Relaxed surfaces of Ga2Se3 (Cc)

Miller indices refer to the conventional cell with roughly a = 6.6 Å, b = 11.5 Å, c = 6.6 Å, beta = 108.8°. A slab's termination, or an adsorbate's site, needn't be the most stable one. Unless it was free, the lattice is the bulk crystal's, which may come from another functional.

A (010) slab (12 Ga and 18 Se atoms), relaxed in r2SCAN+rVV10:
30
Lattice="6.5912 0 0 -2.1266 6.253 0 0 0 29.4196" pbc="T T F"
Se -0.072 2.261 6.7
Se 2.364 5.517 6.864
Ga 1.881 3.304 7.308
Se -1.113 5.465 8.707
Ga -0.952 2.995 8.793
Ga 1.197 6.172 8.819
Se 3.285 2.339 8.999
Ga 0.03 0.108 10.763
Se 0.1 2.433 10.818
Se 2.28 5.312 10.837
Se 3.431 2.431 12.744
Se -1.02 5.305 12.692
Ga 3.306 0.105 12.759
Se -0.044 2.358 14.605
Ga 2.289 3.043 14.693
Ga -2.07 6.169 14.726
Se 2.188 5.484 14.814
Se 3.339 2.179 16.727
Ga -1.053 3.232 16.661
Se -0.928 5.558 16.676
Se 0.048 2.185 18.583
Se 2.332 5.559 18.602
Ga 2.262 3.234 18.657
Se -1.074 5.465 20.421
Ga -1.035 3.046 20.6
Ga 1.28 6.122 20.626
Se 3.246 2.338 20.712
Ga 6.24 0.178 22.112
Se 0.132 2.391 22.555
Se 2.16 5.387 22.719

A (010) slab (12 Ga and 18 Se atoms), relaxed in r2SCAN+rVV10:
30
Lattice="6.5912 0 0 -2.1266 6.253 0 0 0 31.1706" pbc="T T F"
Se 5.463 0.72 6.937
Se -0.186 4.515 7.678
Ga 4.207 5.112 7.935
Ga 5.606 2.455 8.54
Se 3.154 2.996 8.555
Se 2.02 5.761 10.648
Se 0.056 2.046 10.715
Ga 2.082 3.419 10.678
Se -1.277 5.47 12.537
Ga 5.477 3.029 12.646
Ga 3.123 0.082 12.657
Se 3.106 2.522 12.742
Ga 6.404 0.102 14.581
Se -0.001 2.421 14.613
Se 2.05 5.354 14.634
Se -1.246 5.354 16.537
Ga 3.108 0.102 16.59
Se 3.294 2.421 16.558
Se -0.189 2.522 18.428
Ga 6.419 0.082 18.513
Ga 2.181 3.029 18.525
Se 2.019 5.47 18.634
Se 3.352 2.046 20.456
Ga 5.378 3.419 20.492
Se -1.275 5.761 20.523
Ga 2.31 2.455 22.63
Se -0.142 2.996 22.615
Ga 0.912 5.112 23.235
Se 3.11 4.515 23.492
Se 2.167 0.72 24.233

A (130) slab (16 Ga and 24 Se atoms), relaxed in r2SCAN+rVV10 with the first 15 atoms held:
40
Lattice="6.5912 0 0 -3.1899 11.0111 0 0 0 27.5117" pbc="T T F"
Se 2.25 1.972 11.967
Se 0.225 9.58 12.026
Se 1.093 5.753 12.139
Ga 3.42 6.395 12.415
Ga 4.442 2.915 12.468
Se 5.546 1.016 13.521
Se 3.325 8.561 13.543
Se 4.584 4.86 13.734
Ga -0.939 9.096 13.991
Ga 1.146 1.889 14.137
Se 0.123 7.298 15.243
Se 1.289 3.896 15.302
Se 2.156 0.069 15.415
Ga 4.483 0.71 15.691
Ga 2.315 8.241 15.744
Se -0.051 1.671 6.839
Ga 1.966 2.026 7.929
Se 3.318 0.223 8.373
Se 1.091 7.74 8.623
Se 2.356 4.207 8.705
Ga 5.453 1.09 8.843
Ga 2.972 8.626 9.602
Se 4.432 6.77 10.241
Se 5.448 3.21 10.293
Se -2.993 10.683 10.287
Ga 1.176 3.804 10.664
Ga 0.092 7.581 10.76
Se 4.442 2.866 16.852
Se 2.436 10.16 17.085
Se 3.464 6.613 17.223
Ga 0.236 3.31 17.303
Ga -0.709 7.267 17.495
Se 1.063 1.635 18.779
Ga 3.073 2.757 18.813
Se 0.039 5.33 18.756
Se -0.766 9.211 18.819
Ga 3.589 8.652 18.898
Ga 2.242 5.956 19.48
Se 3.572 4.296 20.471
Se 2.241 8.007 20.652

A (010) slab (16 Ga and 24 Se atoms), relaxed in r2SCAN+rVV10 with the first 14 atoms held:
40
Lattice="6.5912 0 0 -2.1266 6.253 0 0 0 35.1874" pbc="T T F"
Se -0.076 2.359 14.572
Ga 2.251 3.05 14.673
Ga 4.483 6.177 14.746
Se 2.156 5.485 14.847
Ga -1.086 3.24 16.614
Se 3.313 2.174 16.682
Se -0.944 5.56 16.673
Se 0.018 2.174 18.506
Se 2.352 5.56 18.514
Ga 2.21 3.24 18.573
Se -1.14 5.485 20.34
Ga 1.188 6.177 20.441
Ga 5.547 3.05 20.514
Se 3.219 2.359 20.615
Se -0.096 2.263 6.707
Se 2.339 5.521 6.883
Ga 1.856 3.305 7.318
Se -1.139 5.468 8.72
Ga -0.976 2.998 8.799
Ga 1.171 6.177 8.837
Se 3.26 2.344 9.01
Ga 0.004 0.112 10.775
Se 0.076 2.438 10.823
Se 2.254 5.317 10.857
Se 3.404 2.436 12.733
Se -1.05 5.314 12.709
Ga 3.277 0.111 12.779
Ga -0.018 0.111 22.408
Se 0.109 2.436 22.455
Se 2.245 5.314 22.478
Se -1.042 5.317 24.331
Ga 3.3 0.112 24.412
Se 3.371 2.438 24.364
Se -0.035 2.344 26.178
Ga 2.319 2.998 26.389
Ga 4.467 6.177 26.351
Se 2.157 5.468 26.468
Ga 5.151 3.305 27.869
Se -0.956 5.521 28.305
Se 3.199 2.263 28.481
